Relaxed structures: In0.625Al0.375As/Al0.25Ga0.75As0.5Sb0.5 on InP(001)

Each layer is strained to the substrate's lattice, and an alloy is one quasirandom cell.

A superlattice of the two layers (Al13As34Ga18In17Sb14), relaxed in r2SCAN:
96
Lattice="8.3226 0 0 0 8.3226 0 0 0 35.5545" pbc="T T T"
Al 4.171 4.251 0.703
In 8.308 4.167 0.808
In 0.019 8.313 0.848
In 4.15 8.259 0.756
As 2.214 4.187 2.192
As 6.101 4.185 2.195
As 6.22 8.316 2.329
As 2.111 8.313 2.372
In 2.146 2.139 3.837
In 6.182 2.128 3.799
In 6.201 6.208 3.831
In 2.125 6.195 3.872
As 8.303 2.204 5.31
As 8.301 6.133 5.351
As 4.188 2.09 5.47
As 4.187 6.242 5.478
Al 4.198 0.006 6.789
In 8.269 0.017 6.767
Al 4.197 4.164 6.788
Al 8.277 4.158 6.769
As 2.074 4.162 8.011
As 2.179 0.006 8.128
As 6.238 4.163 8.198
As 6.125 0.006 8.314
In 2.119 2.124 9.62
Al 6.205 2.121 9.616
In 2.119 6.205 9.616
Al 6.205 6.209 9.616
As 8.222 2.091 10.985
As 8.223 6.237 10.985
As 4.265 2.206 11.115
As 4.265 6.125 11.121
In 4.201 0.009 12.543
In 8.28 0.002 12.529
Al 4.191 4.16 12.589
In 8.294 4.164 12.556
As 2.072 0.012 14.036
As 2.171 4.156 13.993
As 6.149 4.156 14.043
As 6.248 0.011 14.129
In 2.082 2.086 15.608
In 6.246 2.111 15.644
In 2.101 6.244 15.577
In 6.221 6.219 15.616
As 0.005 6.245 17.145
As 0.006 2.092 17.214
As 4.16 2.066 17.19
As 4.154 6.255 17.185
Ga 0.007 4.202 18.514
Ga 4.156 4.16 18.485
Ga 4.214 8.32 18.548
Al 8.243 8.295 18.52
Sb 6.228 4.179 20.037
As 6.233 8.286 19.952
Sb 2.098 4.184 20.063
Sb 2.078 8.305 20.051
Al 6.242 1.928 21.404
Ga 6.174 6.361 21.499
Ga 2.078 2.079 21.573
Ga 2.186 6.25 21.644
Sb 4.206 2.052 23.041
As 4.221 6.288 23.008
Sb 8.297 6.277 23.045
Sb 8.275 2.042 23.055
Ga 4.274 4.284 24.427
Ga 4.174 8.217 24.534
Ga 8.198 4.167 24.55
Ga 0 8.313 24.653
Sb 2.111 4.187 25.928
As 2.121 8.281 25.939
As 6.211 8.29 25.947
As 6.195 4.195 25.952
Al 6.139 2.073 27.244
Al 2.202 1.955 27.346
Ga 6.231 6.251 27.34
Ga 2.084 6.339 27.422
As 4.206 2.031 28.736
As 4.186 6.269 28.728
As 8.29 6.291 28.733
Sb 8.297 2.045 28.76
Ga 4.166 4.16 30.018
Ga -0.001 4.288 30.127
Ga 4.258 8.299 30.146
Al 8.194 8.195 30.276
Sb 2.121 4.2 31.622
Sb 6.205 4.181 31.623
As 6.178 8.249 31.686
Sb 2.126 8.272 31.662
Al 6.214 1.963 33.048
Ga 2.096 2.086 33.129
Ga 6.111 6.285 33.186
Ga 2.242 6.224 33.262
Sb 8.303 2.057 34.606
Sb 0 6.257 34.599
Sb 4.173 2.154 34.675
As 4.192 6.175 34.732
